Relaxed structures from a DFT study of AlCl3 adsorbed on bare rutile TiO2(110)

They can include metastable forms and reference structures, such as a clean host or a free molecule. Learned potentials proposed many of the starting structures, and made any amorphous part.

A slab (AlCl3H12O78Ti36), relaxed in r2SCAN+rVV10 with the first 54 atoms held:
130
Lattice="10.9719 0 0 3.3121 10.4601 0 0 0 31" pbc="T T F"
H 0.693 0.504 5
H 3.074 2.247 5
H 5.455 3.991 5
H 7.835 5.734 5
H 10.216 7.477 5
H 12.597 9.221 5
H 6.201 1.511 5.433
O 2.484 1.582 5.391
O 4.865 3.325 5.391
H 8.581 3.255 5.433
H 10.962 4.998 5.433
O 7.245 5.068 5.391
H 2.371 6.741 5.433
O 9.626 6.812 5.391
H 4.751 8.485 5.433
O 12.007 8.555 5.391
H 7.132 10.228 5.433
O 3.415 10.299 5.391
O 6.676 0.872 6.001
O 9.057 2.615 6.001
O 11.438 4.358 6.001
O 2.846 6.102 6.001
O 5.227 7.845 6.001
O 7.608 9.588 6.001
Ti 0 0 7.27
Ti 5.486 0 7.27
O 9.032 0.152 7.27
O 4.321 1.591 7.27
Ti 2.381 1.743 7.27
Ti 7.867 1.743 7.27
O 11.413 1.895 7.27
O 6.701 3.335 7.27
Ti 4.761 3.487 7.27
Ti 10.247 3.487 7.27
O 2.821 3.639 7.27
O 9.082 5.078 7.27
Ti 1.656 5.23 7.27
Ti 7.142 5.23 7.27
O 5.202 5.382 7.27
O 11.463 6.821 7.27
Ti 4.037 6.973 7.27
Ti 9.523 6.973 7.27
O 7.583 7.125 7.27
O 2.871 8.565 7.27
Ti 6.417 8.717 7.27
Ti 11.903 8.717 7.27
O 9.963 8.869 7.27
O 5.252 10.308 7.27
O 6.676 0.872 8.538
O 9.057 2.615 8.538
O 11.438 4.358 8.538
O 2.846 6.102 8.538
O 5.227 7.845 8.538
O 7.608 9.588 8.538
O 0.035 0 9.323
O 2.385 1.72 9.323
O 4.769 3.457 9.299
O 7.169 5.215 9.297
O 9.545 6.954 9.297
O 11.944 8.711 9.298
Ti 5.965 4.301 10.433
Ti 10.781 7.826 10.433
Ti 3.53 2.574 10.496
O 4.817 5.931 10.512
Ti 8.359 6.083 10.467
O 7.196 7.663 10.527
O 9.566 9.408 10.511
Ti 13.16 9.628 10.496
O 8.638 0.7 10.556
Ti 1.22 0.848 10.617
O 4.744 1.017 10.562
O 11.016 2.447 10.58
O 7.112 2.761 10.567
O 2.428 4.186 10.557
O 9.503 4.514 10.563
O 11.895 6.264 10.567
Ti 5.227 7.812 10.553
O 3.3 7.995 10.562
Ti 7.65 9.582 10.553
O 5.681 9.732 10.568
Ti 6.696 0.844 10.715
Ti 9.08 2.601 10.692
Ti 11.454 4.338 10.692
Ti 2.876 6.081 10.715
O 4.777 3.524 11.825
O 7.16 5.21 11.835
O 9.549 6.959 11.835
O 11.875 8.722 11.824
O 2.407 1.745 11.873
O 3.315 10.444 11.872
O 9.048 2.608 12.539
O 11.456 4.372 12.539
O 5.245 7.766 12.482
O 7.687 9.554 12.482
O 6.693 0.808 12.55
O 2.911 6.074 12.55
Ti 4.771 3.488 13.612
Ti 7.169 5.174 13.624
Ti 9.578 6.938 13.624
Ti 6.523 8.582 13.578
Ti 11.909 8.716 13.612
O 4.379 1.63 13.802
Ti 2.408 1.739 13.826
O 2.827 8.528 13.802
O 5.26 10.308 13.848
Ti 3.321 10.438 13.827
O 9.04 0.085 13.943
O 11.453 1.851 13.893
O 6.69 3.348 13.945
O 2.893 3.618 13.942
O 11.463 6.843 13.944
O 7.632 7.068 13.894
Ti 7.881 1.724 14.023
Ti 10.269 3.467 14.017
O 9.071 5.103 13.99
Ti 1.679 5.218 14.022
O 5.284 5.366 13.988
Ti 4.058 6.983 14.046
O 9.963 8.793 13.988
Ti 8.792 10.449 14.046
O 5.283 8.055 15.028
O 7.401 9.605 15.029
O 6.65 0.85 15.089
O 9.078 2.58 15.073
O 11.475 4.334 15.073
O 2.885 6.126 15.089
Al 5.77 9.613 16.003
Cl 2.674 1.514 16.228
Cl 3.45 10.122 16.226
Cl 6.262 8.94 17.936

A slab (AlCl3H12O78Ti36), relaxed in r2SCAN+rVV10 with the first 54 atoms held:
130
Lattice="10.9719 0 0 3.3121 10.4601 0 0 0 31" pbc="T T F"
H 0.693 0.504 5
H 3.074 2.247 5
H 5.455 3.991 5
H 7.835 5.734 5
H 10.216 7.477 5
H 12.597 9.221 5
H 6.201 1.511 5.433
O 2.484 1.582 5.391
O 4.865 3.325 5.391
H 8.581 3.255 5.433
H 10.962 4.998 5.433
O 7.245 5.068 5.391
H 2.371 6.741 5.433
O 9.626 6.812 5.391
H 4.751 8.485 5.433
O 12.007 8.555 5.391
H 7.132 10.228 5.433
O 3.415 10.299 5.391
O 6.676 0.872 6.001
O 9.057 2.615 6.001
O 11.438 4.358 6.001
O 2.846 6.102 6.001
O 5.227 7.845 6.001
O 7.608 9.588 6.001
Ti 0 0 7.27
Ti 5.486 0 7.27
O 9.032 0.152 7.27
O 4.321 1.591 7.27
Ti 2.381 1.743 7.27
Ti 7.867 1.743 7.27
O 11.413 1.895 7.27
O 6.701 3.335 7.27
Ti 4.761 3.487 7.27
Ti 10.247 3.487 7.27
O 2.821 3.639 7.27
O 9.082 5.078 7.27
Ti 1.656 5.23 7.27
Ti 7.142 5.23 7.27
O 5.202 5.382 7.27
O 11.463 6.821 7.27
Ti 4.037 6.973 7.27
Ti 9.523 6.973 7.27
O 7.583 7.125 7.27
O 2.871 8.565 7.27
Ti 6.417 8.717 7.27
Ti 11.903 8.717 7.27
O 9.963 8.869 7.27
O 5.252 10.308 7.27
O 6.676 0.872 8.538
O 9.057 2.615 8.538
O 11.438 4.358 8.538
O 2.846 6.102 8.538
O 5.227 7.845 8.538
O 7.608 9.588 8.538
O 2.394 1.736 9.296
O 4.794 3.494 9.298
O 7.177 5.231 9.323
O 9.527 6.951 9.324
O 11.902 8.699 9.299
O 3.33 10.457 9.296
Ti 3.6 2.649 10.432
Ti 13.068 9.584 10.432
Ti 1.213 0.858 10.467
O 4.734 1.024 10.525
Ti 6.036 4.376 10.497
O 4.807 5.937 10.55
Ti 10.689 7.781 10.497
O 3.298 8.006 10.525
O 9.564 9.42 10.549
O 5.667 9.752 10.541
O 8.629 0.69 10.554
O 11.021 2.441 10.55
O 7.125 2.769 10.569
O 2.441 4.193 10.554
O 9.508 4.507 10.592
Ti 8.351 6.094 10.617
O 11.884 6.254 10.569
O 7.182 7.683 10.552
Ti 5.222 7.819 10.553
Ti 7.645 9.591 10.553
Ti 6.676 0.872 10.715
Ti 9.078 2.605 10.692
Ti 11.452 4.341 10.692
Ti 2.857 6.108 10.715
O 0.002 0.002 11.835
O 2.391 1.752 11.835
O 4.774 3.437 11.824
O 11.96 8.7 11.824
O 7.144 5.219 11.874
O 9.545 6.978 11.874
O 6.649 0.87 12.55
O 9.076 2.57 12.538
O 11.485 4.333 12.538
O 2.866 6.134 12.55
O 5.189 7.848 12.482
O 7.627 9.633 12.482
Ti 10.949 0.013 13.624
Ti 2.387 1.778 13.624
Ti 4.784 3.463 13.611
Ti 11.931 8.697 13.611
Ti 6.343 8.83 13.579
Ti 7.149 5.207 13.83
O 5.179 5.318 13.808
Ti 9.556 6.968 13.83
O 10.043 8.88 13.808
O 6.664 3.329 13.935
O 9.077 5.096 13.881
O 11.491 6.864 13.935
O 7.609 7.102 13.884
O 5.237 10.341 13.889
O 9.066 0.105 13.951
O 4.272 1.582 13.98
Ti 7.877 1.729 14.023
O 11.458 1.845 13.996
Ti 10.261 3.481 14.016
O 2.867 3.6 13.951
Ti 1.679 5.224 14.023
Ti 4.078 6.961 14.046
O 2.907 8.616 13.98
Ti 8.81 10.425 14.046
O 5.463 7.803 15.028
O 7.587 9.359 15.027
O 6.67 0.825 15.089
O 9.051 2.618 15.072
O 11.447 4.373 15.072
O 2.904 6.101 15.089
Al 7.115 7.776 15.979
Cl 6.893 5.412 16.227
Cl 9.436 7.274 16.227
Cl 6.628 8.443 17.918
